Relaxed point defects in NaBSi3O8 (P-1)

Each is one defect in a periodic cell, named by the atoms that it adds and removes. Nearby atoms may have rearranged, and its site needn't be the most stable one. Unless it was free, the lattice is the bulk crystal's, which may come from another functional.

Na in place of one O atom (B8Na9O63Si24, charge +2, atomic moments summing to 0.5 μB), loosely relaxed in r2SCAN+rVV10:
104
Lattice="8.6643 2.7582 -6.0788 1.8323 -9.2312 6.0996 0.0107 -10.1094 -6.0291" pbc="T T T"
O 7.744 -6.376 -9.796
O 5.755 -9.416 -8.554
O 8.337 -11.152 -8.328
Si 7.804 -6.176 -8.198
O 7.518 -4.677 -7.697
O 9.894 -13.682 -7.389
B 9.331 -10.622 -7.37
O 9.317 -9.151 -7.383
O 6.767 -7.198 -7.45
B 6.196 -4.166 -7.392
Si 5.714 -8.38 -7.329
O 4.173 -7.872 -7.15
O 8.51 -1.287 -7.229
Na 6.749 -11.749 -6.828
O 5.682 -4.595 -6.073
O 8.811 -10.994 -6.016
O 6.08 -9.274 -5.999
Na 3.567 -9.878 -5.784
Na 8.491 -8.78 -5.264
Na 0.623 -8.501 -5.344
Na 5.197 -2.389 -5.213
O 7.583 -6.096 -4.854
O 3.221 -12.516 -4.819
Si 6.102 -5.44 -4.785
O 2.437 -4.643 -4.75
O 6.731 1.768 -4.764
B 8.569 -16.104 -4.671
Si 1.708 -11.893 -4.729
Si 9.18 -11.88 -4.727
B 5.972 -9.765 -4.712
O 8.031 -13.008 -4.606
O 5.319 -10.977 -4.629
O 5.019 -6.637 -4.614
O 7.254 -15.56 -4.384
O 5.503 -13.624 -4.389
O 2.408 -7.225 -4.395
O 9.824 -7.242 -4.376
O 8.559 -2.718 -4.405
O 6.743 -0.845 -4.385
Si 1.583 -5.819 -4.096
Si 9.01 -5.844 -4.121
Si 5.925 0.547 -4.133
Si 4.612 -12.327 -4.021
Si 7.02 -14.054 -3.879
Si 8.266 -1.224 -3.9
Si 3.931 -7.537 -3.846
O 6.631 -9.141 -3.708
O 3.43 -2.697 -3.709
O 9.115 -10.874 -3.458
O 1.775 -10.837 -3.495
O 6 -4.443 -3.51
O 1.401 -5.695 -2.499
O 8.772 -5.693 -2.533
O 4.422 -12.201 -2.439
O 7.026 -13.881 -2.28
O 3.949 -7.393 -2.254
Si 2.254 -15.412 -2.051
Si 6.592 -8.975 -2.055
Si 3.459 -2.525 -2.115
Si 4.582 -17.183 -1.87
Si 8.918 -10.759 -1.853
Si 1.5 -10.696 -1.9
Si 5.813 -4.283 -1.914
O 3.798 -15.785 -1.572
O 8.1 -9.356 -1.583
O 0.666 -9.315 -1.64
O 6.292 -7.467 -1.632
O 4.986 -2.891 -1.626
O 3.169 -1.007 -1.612
O 1.99 -13.908 -1.543
O 5.499 -9.999 -1.482
O 2.409 -3.508 -1.385
B 1.805 -0.514 -1.36
B 4.987 -6.936 -1.274
Si 8.722 -4.693 -1.265
O 3.71 -18.369 -1.22
O 8.023 -11.931 -1.248
Si 4.39 -11.132 -1.201
O 2.924 -10.437 -1.158
O 5.003 -5.477 -1.234
Si 1.335 -4.693 -1.221
O 7.259 -3.975 -1.226
Na 5.268 -14.142 -0.758
Na 2.222 -7.78 -0.739
Na 9.596 -7.787 -0.744
O 4.493 -7.384 0.032
O 9.051 -5.586 0.022
O 1.368 -0.876 0.017
O 4.798 -11.959 0.095
O 1.748 -5.542 0.068
Na 3.966 -5.176 0.853
O 1.979 -15.341 1.298
O 6.321 -8.956 1.26
Si 4.859 -8.25 1.325
O 1.236 -7.438 1.333
B 4.27 -12.404 1.408
B 1.226 -5.974 1.383
O 3.732 -9.375 1.517
O 0.612 -2.927 1.469
O 2.941 -11.898 1.689
Si 2.674 -10.394 2.188
O 2.217 -5.488 2.38
O 4.842 -7.217 2.585
O 2.664 -10.228 3.8

Na in place of one O atom (B8Na9O63Si24, charge -2, atomic moments summing to 0.5 μB), loosely relaxed in r2SCAN+rVV10:
104
Lattice="8.6643 2.7582 -6.0788 1.8323 -9.2312 6.0996 0.0107 -10.1094 -6.0291" pbc="T T T"
O 7.867 -6.412 -9.767
O 5.886 -9.442 -8.546
O 8.343 -11.071 -8.418
Si 7.859 -6.206 -8.163
O 4.223 -7.641 -7.749
O 7.614 -4.68 -7.725
O 9.306 -6.67 -7.551
O 9.894 -13.722 -7.478
O 6.804 -7.218 -7.476
B 9.32 -10.678 -7.361
Si 5.64 -8.312 -7.385
B 6.322 -4.09 -7.365
O 8.56 -1.2 -7.371
O 9.332 -9.22 -7.196
O 2.045 -9.076 -7.215
Na 6.497 -11.359 -6.888
O 8.741 -11.198 -6.108
O 9.098 -15.632 -5.961
O 1.413 -10.948 -5.966
O 5.753 -9.144 -6.02
O 6.004 -4.281 -5.968
Na 3.367 -7.857 -5.773
Na 0.687 -8.577 -5.312
O 4.927 -6.499 -5.286
Na 5.194 -2.29 -5.289
Na 8.194 -8.76 -5.228
Si 6.034 -5.49 -4.874
O 3.251 -12.566 -4.771
Si 9.231 -11.928 -4.761
O 7.545 -6.185 -4.805
O 6.778 1.802 -4.773
Si 1.758 -11.899 -4.723
O 5.5 -11.062 -4.72
O 2.399 -4.633 -4.75
B 8.641 -16.074 -4.62
B 5.403 -9.568 -4.636
O 8.436 -2.684 -4.478
O 6.719 -0.774 -4.467
O 8.102 -13.031 -4.435
O 7.353 -15.542 -4.266
O 5.54 -13.652 -4.294
O 9.818 -7.266 -4.318
O 4.074 -9.191 -4.199
Si 1.75 -6.013 -4.157
Si 4.693 -12.272 -4.061
Si 8.945 -5.9 -4.068
Si 5.914 0.618 -4.132
Si 8.248 -1.167 -3.98
Si 7.046 -14.05 -3.755
O 6.47 -9.086 -3.742
O 3.475 -2.71 -3.694
O 9.198 -10.764 -3.618
O 1.655 -11.029 -3.371
O 5.913 -4.667 -3.447
Si 3.204 -8.189 -3.149
O 1.404 -5.723 -2.553
O 4.476 -12.133 -2.471
O 4.236 -7.087 -2.525
O 8.761 -5.784 -2.464
Si 4.578 -17.3 -2.31
Si 2.253 -15.437 -2.115
O 7.08 -13.895 -2.146
Si 6.569 -8.919 -2.138
Si 3.496 -2.547 -2.094
Si 8.973 -10.661 -2.021
Si 5.827 -4.341 -1.884
Si 1.503 -10.78 -1.788
O 3.769 -15.889 -1.74
O 8.13 -9.288 -1.734
O 1.984 -13.95 -1.553
O 5.031 -2.921 -1.641
O 6.382 -7.447 -1.543
O 3.231 -1.062 -1.54
O 8.123 -11.862 -1.436
O 5.556 -9.983 -1.423
O 2.494 -3.597 -1.364
B 5.022 -6.916 -1.332
Si 1.338 -4.727 -1.303
Si 8.726 -4.705 -1.258
O 7.29 -3.966 -1.26
B 1.948 -0.43 -1.27
Si 4.452 -11.14 -1.19
O 2.941 -10.561 -1.07
O 5.106 -5.471 -1.01
Na 9.651 -7.764 -0.768
Na 5.431 -14.345 -0.626
Na 2.115 -7.847 -0.583
O 4.378 -7.599 -0.213
O 1.619 -5.608 0.012
O 4.859 -11.981 0.103
Na 3.819 -4.957 0.802
O 2.018 -15.398 1.272
O 6.279 -8.773 1.306
Si 4.77 -8.096 1.279
O 0.63 -2.954 1.323
B 4.294 -12.423 1.425
O 3.665 -9.286 1.449
O 1.115 -7.429 1.417
B 1.102 -5.96 1.359
O 3.004 -11.832 1.734
O 4.642 -6.665 2.096
Si 2.711 -10.331 2.224
O 2.066 -5.388 2.313
O 2.762 -10.107 3.829

Si in place of one O atom (B8Na8O63Si25, charge +2), loosely relaxed in r2SCAN+rVV10:
104
Lattice="8.6643 2.7582 -6.0788 1.8323 -9.2312 6.0996 0.0107 -10.1094 -6.0291" pbc="T T T"
O 7.648 -6.266 -9.776
O 5.733 -9.408 -8.585
O 8.461 -11.014 -8.32
Si 7.67 -6.11 -8.178
O 9.186 -6.515 -7.724
O 7.454 -4.612 -7.625
O 9.88 -13.653 -7.477
O 6.632 -7.139 -7.478
B 6.133 -4.087 -7.383
B 9.483 -10.565 -7.343
O 9.586 -9.083 -7.332
Si 5.636 -8.39 -7.333
O 4.115 -7.819 -7.293
O 8.491 -1.316 -7.204
Na 6.752 -11.491 -6.781
O 6.075 -9.225 -6.051
O 9.095 -15.632 -5.983
O 8.929 -10.946 -6.015
O 5.587 -4.51 -6.023
Na 8.295 -8.74 -5.407
Na 0.788 -8.866 -5.188
Na 5.717 -2.459 -5.073
O 3.304 -12.257 -4.965
Si 1.734 -11.875 -4.855
O 7.51 -5.983 -4.858
Si 6.003 -5.418 -4.751
O 2.613 -4.876 -4.837
O 6.708 1.839 -4.778
B 8.532 -16.028 -4.673
Si 9.22 -11.873 -4.739
O 5.729 -11.069 -4.682
B 5.659 -9.606 -4.698
O 4.924 -6.615 -4.697
O 8.072 -13.003 -4.619
O 9.696 -7.176 -4.469
B 3.049 -3.623 -4.498
O 7.2 -15.517 -4.419
O 5.463 -13.633 -4.396
O 6.893 -0.744 -4.382
O 4.318 -9.161 -4.326
O 2.391 -7.384 -4.286
O 8.54 -2.723 -4.346
Si 4.716 -12.201 -4.19
Si 1.63 -5.958 -4.074
Si 8.914 -5.781 -4.094
Si 5.983 0.581 -4.139
Si 6.996 -13.998 -3.908
Si 3.973 -7.657 -3.877
Si 8.396 -1.179 -3.876
O 6.672 -9.016 -3.788
O 1.431 -10.789 -3.682
O 9.179 -10.904 -3.444
O 5.931 -4.462 -3.424
O 3.549 -3.254 -3.326
O 4.357 -12.045 -2.611
O 8.728 -5.724 -2.494
O 1.502 -5.568 -2.526
O 7.006 -13.821 -2.293
O 4.037 -7.333 -2.306
Si 6.673 -8.872 -2.186
Si 2.278 -15.407 -2.091
Si 1.398 -10.568 -2.086
Si 4.513 -17.326 -1.89
Si 8.909 -10.73 -1.868
Si 5.824 -4.288 -1.802
Si 3.487 -2.609 -1.827
O 3.105 -1.061 -1.751
O 3.792 -15.883 -1.676
O 2.88 -9.971 -1.717
Si 4.265 -10.806 -1.605
O 5.577 -9.901 -1.554
O 8.156 -9.291 -1.645
O 6.359 -7.405 -1.61
O 2.111 -13.914 -1.521
O 5.031 -2.89 -1.394
B 1.781 -0.554 -1.388
B 5.025 -6.945 -1.299
Si 8.741 -4.664 -1.254
O 3.63 -18.449 -1.189
O 7.969 -11.859 -1.226
Si 1.314 -4.701 -1.159
O 7.287 -3.951 -1.206
O 5.022 -5.489 -1.113
O 2.388 -3.504 -1.084
Na 2.189 -7.746 -0.872
Na 5.506 -14.697 -0.804
Na 9.498 -7.667 -0.806
O 1.214 -1.047 -0.155
O 4.485 -7.534 -0.012
O 1.669 -5.679 0.044
Si 4.073 -11.476 0.519
Na 3.999 -5.247 0.918
O 6.393 -9.053 1.234
Si 4.915 -8.404 1.243
O 2.037 -15.334 1.298
O 2.652 -11.827 1.341
O 3.895 -9.806 1.305
O 1.26 -7.442 1.44
B 1.214 -5.985 1.407
O 0.841 -3.07 1.426
Si 2.464 -10.413 2.13
O 2.215 -5.418 2.331
O 4.645 -7.532 2.556
O 2.615 -10.212 3.672

Si in place of one O atom (B8Na8O63Si25, charge +4), loosely relaxed in r2SCAN+rVV10:
104
Lattice="8.6643 2.7582 -6.0788 1.8323 -9.2312 6.0996 0.0107 -10.1094 -6.0291" pbc="T T T"
O 7.858 -6.411 -9.852
O 5.689 -9.423 -8.561
O 8.37 -11.178 -8.279
Si 7.825 -6.195 -8.26
O 7.53 -4.714 -7.723
O 6.861 -7.261 -7.531
O 9.926 -13.718 -7.368
Si 5.695 -8.342 -7.368
B 6.206 -4.231 -7.361
B 9.328 -10.672 -7.295
O 9.296 -9.174 -7.32
O 4.251 -7.61 -7.313
O 6.237 -2.772 -7.159
O 8.457 -1.18 -7.217
O 2.041 -9.086 -7.075
Na 6.807 -11.824 -6.913
O 5.69 -4.796 -6.073
O 8.788 -10.978 -5.951
O 6.081 -9.08 -5.975
Na 0.655 -8.486 -5.393
Na 8.341 -8.673 -5.272
O 5.597 -11.197 -5.124
O 3.287 -12.611 -5.023
B 5.978 -9.888 -4.895
Na 5.631 -2.694 -4.936
Si 1.831 -11.924 -4.777
O 7.593 -6.243 -4.819
Si 6.08 -5.641 -4.769
O 6.805 1.727 -4.757
B 8.632 -16.151 -4.676
Si 9.13 -11.915 -4.691
O 2.43 -4.614 -4.657
O 8.047 -13.107 -4.649
O 5.016 -6.855 -4.562
O 5.527 -13.788 -4.428
Si 4.76 -12.387 -4.404
O 2.38 -7.2 -4.369
O 8.519 -2.675 -4.411
O 7.327 -15.649 -4.278
O 6.78 -0.836 -4.342
Si 1.527 -5.843 -4.057
Si 9.02 -5.842 -4.141
Si 5.956 0.546 -4.12
Si 7.051 -14.123 -3.863
Si 8.305 -1.183 -3.853
O 3.947 -9.237 -3.838
Si 3.839 -7.578 -3.751
O 6.568 -9.457 -3.711
O 3.437 -2.669 -3.67
O 5.957 -4.589 -3.524
O 9.04 -10.989 -3.366
O 2.103 -10.942 -3.383
O 4.526 -11.814 -2.906
Si 3.88 -10.357 -2.683
O 8.837 -5.734 -2.55
O 1.31 -5.65 -2.475
O 7.026 -13.821 -2.279
O 3.809 -7.249 -2.184
Si 6.533 -8.989 -2.145
Si 2.246 -15.415 -2.035
Si 3.516 -2.474 -2.024
Si 1.421 -10.752 -1.867
Si 5.841 -4.334 -1.927
Si 4.61 -17.171 -1.8
Si 8.849 -10.806 -1.773
O 6.191 -7.477 -1.791
O 0.716 -9.32 -1.696
O 5.035 -2.924 -1.664
O 3.798 -15.772 -1.607
O 1.995 -13.919 -1.47
O 5.169 -9.828 -1.528
O 7.946 -9.44 -1.518
O 2.372 -3.462 -1.467
O 3.275 -0.974 -1.531
B 4.931 -6.895 -1.287
Si 8.756 -4.731 -1.277
O 7.298 -4.007 -1.299
O 2.973 -10.427 -1.239
O 5.029 -5.464 -1.163
Si 1.275 -4.611 -1.211
B 1.975 -0.406 -1.229
Na 1.949 -7.523 -0.87
Na 5.345 -14.298 -0.757
Na 9.651 -7.826 -0.752
Si 4.5 -10.801 -0.174
O 4.505 -7.373 0.037
O 9.038 -5.636 0.004
O 1.358 -0.93 0.013
O 1.703 -5.444 0.081
Na 3.903 -5.201 0.874
O 3.884 -9.608 1.156
O 6.352 -8.937 1.218
O 1.962 -15.313 1.289
Si 4.909 -8.224 1.301
O 1.173 -7.402 1.277
B 1.181 -5.931 1.389
O 1.261 -9.959 1.635
O 0.688 -2.861 1.612
B 4.185 -12.532 1.845
O 2.95 -11.9 1.815
Si 2.719 -10.332 2.22
O 2.161 -5.47 2.392
O 4.628 -7.437 2.648
O 2.854 -9.964 3.745

Si in place of one O atom (B8Na8O63Si25, charge +6), loosely relaxed in r2SCAN+rVV10:
104
Lattice="8.6643 2.7582 -6.0788 1.8323 -9.2312 6.0996 0.0107 -10.1094 -6.0291" pbc="T T T"
O 7.694 -6.414 -9.701
O 5.63 -9.336 -8.483
O 8.304 -11.117 -8.35
Si 7.853 -6.191 -8.122
O 7.535 -4.72 -7.587
O 8.631 -1.228 -7.468
B 9.316 -10.612 -7.415
Si 5.671 -8.213 -7.382
B 6.26 -4.094 -7.437
O 9.305 -9.145 -7.324
O 4.293 -7.231 -7.293
O 6.91 -7.268 -7.221
Na 6.801 -11.819 -6.822
O 2.573 -8.659 -6.655
O 8.857 -11.097 -6.082
O 5.659 -4.488 -6.061
O 9.008 -15.662 -5.941
O 5.102 -8.912 -5.838
Si 3.681 -7.863 -5.654
Na 5.22 -2.15 -5.462
Na 0.694 -9.013 -5.181
Na 8.697 -9.056 -5.087
Si 6.121 -5.498 -4.96
O 3.219 -12.605 -4.843
Si 9.273 -12.017 -4.841
O 5.367 -11.032 -4.81
O 4.822 -6.681 -4.847
O 8.148 -13.165 -4.716
Si 1.708 -11.996 -4.699
B 5.636 -9.731 -4.704
O 7.53 -6.133 -4.718
O 6.734 1.753 -4.72
B 8.531 -16.125 -4.603
O 2.561 -7.602 -4.451
O 5.56 -13.629 -4.433
O 9.807 -7.303 -4.365
O 8.457 -2.78 -4.417
O 7.214 -15.632 -4.262
O 6.695 -0.847 -4.323
O 2.862 -5.19 -4.187
Si 4.638 -12.348 -4.12
Si 9.022 -5.89 -4.075
Si 5.913 0.55 -4.086
Si 1.594 -6.249 -4.01
Si 7.065 -14.069 -3.9
Si 8.231 -1.265 -3.91
O 6.312 -9.052 -3.78
O 3.605 -2.649 -3.84
O 9.189 -10.988 -3.593
O 1.707 -10.892 -3.518
Si 4.1 -5.973 -3.474
O 5.502 -4.959 -3.4
O 4.494 -12.145 -2.53
O 1.224 -6.118 -2.456
O 8.871 -5.796 -2.473
O 7.101 -13.776 -2.315
O 4.011 -6.863 -2.189
Si 3.531 -2.716 -2.205
Si 2.204 -15.364 -2.136
Si 6.558 -8.97 -2.117
Si 8.996 -10.742 -2.008
Si 4.611 -16.956 -1.889
Si 1.485 -10.721 -1.912
O 8.124 -9.346 -1.867
Si 5.917 -4.33 -1.787
O 3.805 -15.592 -1.747
O 2.61 -3.945 -1.716
O 5.073 -2.953 -1.731
O 1.971 -13.856 -1.649
O 0.721 -9.306 -1.642
O 6.286 -7.488 -1.605
O 3.048 -1.314 -1.587
O 7.423 -3.908 -1.52
O 5.565 -10.026 -1.411
O 1.376 -16.502 -1.31
O 8.154 -11.881 -1.277
Si 4.385 -11.11 -1.286
Si 1.318 -4.889 -1.338
Si 8.837 -4.714 -1.262
B 1.745 -1.032 -1.29
O 2.939 -10.424 -1.23
Na 5.234 -13.94 -1.057
B 5.096 -6.845 -1.099
Na 9.387 -7.716 -0.804
O 5.348 -5.435 -0.825
Na 2.269 -7.831 -0.74
O 4.708 -12.012 0.042
O 1.661 -5.584 0.04
O 1.28 -1.023 -0.007
O 4.473 -7.415 0.067
Na 3.82 -5.076 0.857
O 2.137 -15.412 1.156
O 6.312 -8.959 1.307
Si 4.838 -8.306 1.336
O 1.172 -7.487 1.307
B 1.132 -6.018 1.347
B 4.382 -11.969 1.382
O 3.735 -9.469 1.423
O 0.617 -3.038 1.426
O 3.077 -11.885 1.833
Si 2.654 -10.354 2.213
O 2.126 -5.516 2.32
O 4.706 -7.431 2.706
O 2.65 -10.054 3.819

Si in place of one O atom (B8Na8O63Si25, charge -2), loosely relaxed in r2SCAN+rVV10:
104
Lattice="8.6643 2.7582 -6.0788 1.8323 -9.2312 6.0996 0.0107 -10.1094 -6.0291" pbc="T T T"
O 7.782 -6.325 -9.784
O 5.725 -9.416 -8.619
O 8.378 -10.907 -8.424
Si 7.817 -6.198 -8.176
O 7.556 -4.715 -7.601
O 9.916 -13.671 -7.465
O 6.77 -7.236 -7.516
B 6.223 -4.201 -7.353
B 9.349 -10.612 -7.348
Si 5.719 -8.437 -7.32
O 8.468 -1.18 -7.28
O 4.232 -7.784 -7.222
O 9.427 -9.176 -7.077
Na 6.661 -11.502 -6.979
O 8.757 -11.165 -6.106
O 6.26 -9.335 -6.113
O 9.092 -15.639 -6.001
O 5.668 -4.614 -6.027
Na 5.203 -2.341 -5.251
Na 0.91 -8.795 -5.202
Na 8.349 -8.899 -5.14
O 3.32 -12.666 -4.786
Si 9.132 -11.934 -4.761
Si 1.933 -11.74 -4.764
O 6.015 -11.339 -4.81
B 5.722 -9.879 -4.828
O 7.506 -6.15 -4.808
O 2.434 -4.58 -4.784
O 6.78 1.814 -4.784
B 8.604 -16.057 -4.659
Si 5.993 -5.535 -4.744
O 4.93 -6.72 -4.579
O 8.148 -13.168 -4.545
O 6.835 -0.751 -4.486
O 7.277 -15.59 -4.351
Si 3.754 -9.821 -4.415
O 9.798 -7.224 -4.417
O 8.58 -2.628 -4.363
O 5.496 -13.679 -4.291
O 2.335 -7.13 -4.344
Si 5.956 0.593 -4.178
Si 4.741 -12.12 -4.055
Si 8.946 -5.853 -4.134
Si 1.56 -5.743 -4.122
Si 8.399 -1.057 -3.995
Si 6.994 -14.076 -3.85
O 6.583 -9.208 -3.772
Si 3.807 -7.678 -3.777
O 3.445 -2.66 -3.731
O 9.056 -10.893 -3.504
O 5.952 -4.5 -3.483
O 1.321 -11.07 -3.385
O 8.765 -5.688 -2.535
O 1.281 -5.564 -2.544
O 4.655 -12.298 -2.385
O 7.098 -13.926 -2.241
Si 6.526 -8.96 -2.188
O 3.85 -7.117 -2.223
Si 2.293 -15.418 -2.107
Si 3.463 -2.476 -2.134
Si 8.87 -10.727 -1.9
Si 5.837 -4.238 -1.895
Si 4.625 -17.199 -1.842
Si 1.457 -10.759 -1.83
O 6.212 -7.447 -1.731
O 5.003 -2.843 -1.677
O 3.156 -0.973 -1.671
O 3.828 -15.777 -1.62
O 1.996 -13.921 -1.6
O 0.665 -9.342 -1.566
O 8.057 -9.325 -1.648
O 5.544 -9.958 -1.379
O 2.442 -3.504 -1.41
Si 4.437 -11.124 -1.285
B 4.944 -6.86 -1.296
Si 8.753 -4.665 -1.273
O 7.307 -3.905 -1.278
B 1.826 -0.463 -1.343
O 3.677 -18.334 -1.241
O 8.08 -11.943 -1.221
O 2.939 -10.482 -1.231
Si 1.288 -4.613 -1.238
O 5.095 -5.4 -1.108
Na 5.243 -14.087 -0.84
Na 9.66 -7.871 -0.723
Na 2.236 -7.785 -0.736
O 1.286 -0.951 -0.083
O 4.491 -7.345 0.028
O 1.672 -5.532 0.018
O 4.792 -11.889 0.091
Na 3.865 -4.868 0.805
O 1.983 -15.248 1.235
O 6.348 -8.919 1.212
Si 4.872 -8.223 1.3
O 1.114 -7.42 1.285
O 0.819 -2.955 1.282
B 4.273 -12.347 1.372
O 3.717 -9.342 1.438
B 1.193 -5.95 1.362
O 2.939 -11.852 1.689
Si 2.663 -10.341 2.156
O 2.252 -5.552 2.325
O 4.857 -7.264 2.6
O 2.657 -10.142 3.746

Si in place of one O atom (B8Na8O63Si25, charge -4), loosely relaxed in r2SCAN+rVV10:
104
Lattice="8.6643 2.7582 -6.0788 1.8323 -9.2312 6.0996 0.0107 -10.1094 -6.0291" pbc="T T T"
O 7.782 -6.349 -9.755
O 5.745 -9.354 -8.645
O 8.379 -10.918 -8.443
Si 7.8 -6.199 -8.145
O 9.304 -6.613 -7.617
O 7.574 -4.698 -7.598
O 9.941 -13.651 -7.472
O 6.749 -7.223 -7.458
B 9.343 -10.64 -7.352
B 6.245 -4.141 -7.36
O 8.404 -1.123 -7.352
Si 5.704 -8.442 -7.298
O 4.214 -7.803 -7.201
Na 6.69 -11.513 -7.069
O 9.359 -9.211 -7.038
O 8.81 -11.287 -6.137
O 6.199 -9.408 -6.138
O 9.099 -15.583 -5.991
O 5.732 -4.465 -5.991
Na 5.042 -2.053 -5.519
O 5.843 -11.553 -5.063
Na 8.334 -8.992 -5.056
Na 0.997 -8.781 -5.093
B 5.68 -10.089 -4.868
Si 9.215 -12.003 -4.759
Si 1.973 -11.689 -4.763
O 7.515 -6.101 -4.82
Si 5.992 -5.486 -4.759
O 2.41 -4.61 -4.758
O 6.796 1.822 -4.829
B 8.617 -16.053 -4.663
O 3.254 -12.798 -4.743
O 4.932 -6.669 -4.712
O 8.144 -13.16 -4.473
O 6.809 -0.738 -4.484
O 9.79 -7.21 -4.443
O 8.559 -2.625 -4.354
O 7.297 -15.603 -4.327
Si 3.696 -9.925 -4.295
O 5.467 -13.78 -4.222
O 2.503 -7.206 -4.211
Si 8.959 -5.825 -4.16
Si 5.951 0.625 -4.203
Si 4.677 -12.209 -4.07
Si 1.662 -5.865 -4.079
Si 8.39 -1.039 -4.022
Si 6.987 -14.098 -3.811
O 6.637 -9.71 -3.826
O 3.444 -2.644 -3.782
O 9.185 -10.887 -3.581
Si 4.22 -7.797 -3.565
O 1.237 -11.141 -3.351
O 5.942 -4.564 -3.418
O 8.797 -5.639 -2.558
Si 6.168 -8.801 -2.453
O 1.26 -5.595 -2.525
O 4.683 -12.371 -2.387
O 7.116 -13.974 -2.198
O 3.948 -6.898 -2.155
Si 3.446 -2.47 -2.181
Si 2.305 -15.4 -2.127
Si 8.781 -10.608 -2.023
Si 5.849 -4.21 -1.858
Si 4.604 -17.211 -1.801
Si 1.413 -10.803 -1.808
O 7.958 -9.235 -1.842
O 4.99 -2.82 -1.722
O 3.116 -0.971 -1.705
O 3.832 -15.769 -1.623
O 2.007 -13.899 -1.637
O 2.404 -3.492 -1.48
O 8.068 -11.896 -1.353
O 5.499 -9.951 -1.365
O 6.28 -7.408 -1.431
Si 4.415 -11.136 -1.349
Si 1.217 -4.571 -1.276
Si 8.767 -4.632 -1.281
O 7.343 -3.832 -1.309
B 1.783 -0.471 -1.337
O 3.656 -18.332 -1.177
O 2.884 -10.579 -1.189
B 5.021 -6.77 -1.17
Na 2.189 -7.629 -0.921
O 5.191 -5.306 -0.931
Na 5.283 -14.108 -0.779
Na 9.562 -7.873 -0.818
O 1.232 -0.992 -0.112
O 4.733 -11.942 0.046
O 1.614 -5.46 0.007
O 4.408 -7.254 0.123
Na 3.827 -4.908 0.812
O 6.328 -8.892 1.228
O 1.121 -7.399 1.233
O 2.052 -15.386 1.262
B 4.252 -12.373 1.344
Si 4.845 -8.21 1.313
B 1.17 -5.925 1.337
O 0.79 -2.936 1.254
O 3.727 -9.366 1.423
O 2.926 -11.857 1.696
Si 2.653 -10.34 2.135
O 2.239 -5.552 2.312
O 4.828 -7.311 2.654
O 2.623 -10.093 3.719

Si in place of one O atom (B8Na8O63Si25, charge +3, atomic moments summing to 0.5 μB), loosely relaxed in r2SCAN+rVV10:
104
Lattice="8.6643 2.7582 -6.0788 1.8323 -9.2312 6.0996 0.0107 -10.1094 -6.0291" pbc="T T T"
O 7.7 -6.237 -9.851
O 5.743 -9.472 -8.529
O 8.436 -11.06 -8.326
Si 7.745 -6.141 -8.248
O 9.264 -6.523 -7.782
O 7.463 -4.671 -7.668
O 6.757 -7.215 -7.558
O 9.909 -13.707 -7.409
B 6.13 -4.211 -7.374
B 9.404 -10.599 -7.305
O 9.423 -9.126 -7.274
Si 5.683 -8.37 -7.349
O 4.203 -7.74 -7.289
O 8.463 -1.3 -7.217
Na 6.757 -11.678 -6.969
O 5.615 -4.771 -6.062
O 8.822 -10.995 -5.988
O 6.131 -9.115 -5.984
Na 0.697 -8.712 -5.306
Na 8.441 -8.723 -5.288
O 3.269 -12.435 -5.038
O 5.645 -11.15 -4.974
Na 6.324 -2.856 -4.984
Si 1.751 -11.869 -4.831
B 6.04 -9.837 -4.834
O 7.558 -6.205 -4.837
Si 6.008 -5.683 -4.792
B 8.552 -16.069 -4.679
O 7.963 -13.076 -4.677
Si 9.116 -11.951 -4.727
O 2.333 -4.725 -4.724
O 6.824 1.807 -4.695
O 4.994 -6.935 -4.619
O 7.205 -15.612 -4.359
O 5.427 -13.708 -4.367
O 8.521 -2.682 -4.388
O 6.834 -0.782 -4.367
Si 4.688 -12.278 -4.299
O 2.373 -7.319 -4.336
Si 8.998 -5.853 -4.158
Si 1.496 -5.964 -4.067
Si 6.006 0.587 -4.095
Si 6.967 -14.09 -3.887
Si 8.366 -1.147 -3.885
O 6.688 -9.322 -3.727
Si 3.854 -7.638 -3.715
O 3.324 -2.709 -3.718
O 4.035 -9.28 -3.635
O 1.666 -10.89 -3.538
O 5.868 -4.669 -3.508
O 9.049 -11.016 -3.405
O 4.404 -11.8 -2.78
O 8.808 -5.745 -2.562
O 1.308 -5.74 -2.487
O 6.978 -13.841 -2.292
Si 4.154 -10.27 -2.315
O 3.863 -7.105 -2.206
Si 6.641 -8.922 -2.132
Si 2.254 -15.412 -2.04
Si 1.418 -10.66 -1.952
Si 3.454 -2.51 -2.039
Si 5.818 -4.332 -1.922
Si 4.572 -17.193 -1.83
Si 8.858 -10.809 -1.817
O 6.244 -7.416 -1.776
O 4.993 -2.917 -1.724
O 3.805 -15.775 -1.617
O 8.095 -9.359 -1.574
O 3.184 -0.994 -1.631
O 2.047 -13.917 -1.473
O 2.376 -3.548 -1.484
O 5.455 -9.835 -1.449
O 7.294 -3.935 -1.384
O 2.876 -10.2 -1.344
B 4.968 -6.871 -1.268
Si 8.733 -4.705 -1.31
B 1.863 -0.436 -1.324
Si 1.281 -4.706 -1.228
O 3.754 -18.34 -1.09
O 7.988 -11.967 -1.124
O 5.106 -5.445 -1.035
Na 5.15 -14.034 -0.866
Na 9.595 -7.762 -0.782
Na 2.091 -7.691 -0.815
O 1.267 -0.942 -0.087
O 4.468 -7.453 0.006
O 8.975 -5.598 -0.012
O 1.72 -5.516 0.074
Si 5.339 -11.138 0.725
Na 3.926 -5.219 0.922
O 6.403 -8.841 1.244
O 1.917 -15.428 1.296
O 4.071 -9.752 1.334
Si 4.902 -8.25 1.298
O 1.171 -7.405 1.305
B 1.195 -5.948 1.389
O 0.753 -2.994 1.402
B 4.026 -12.603 1.61
O 1.266 -9.929 1.553
O 2.794 -11.991 1.811
Si 2.692 -10.401 2.154
O 2.163 -5.455 2.385
O 4.617 -7.381 2.6
O 2.74 -10.031 3.691
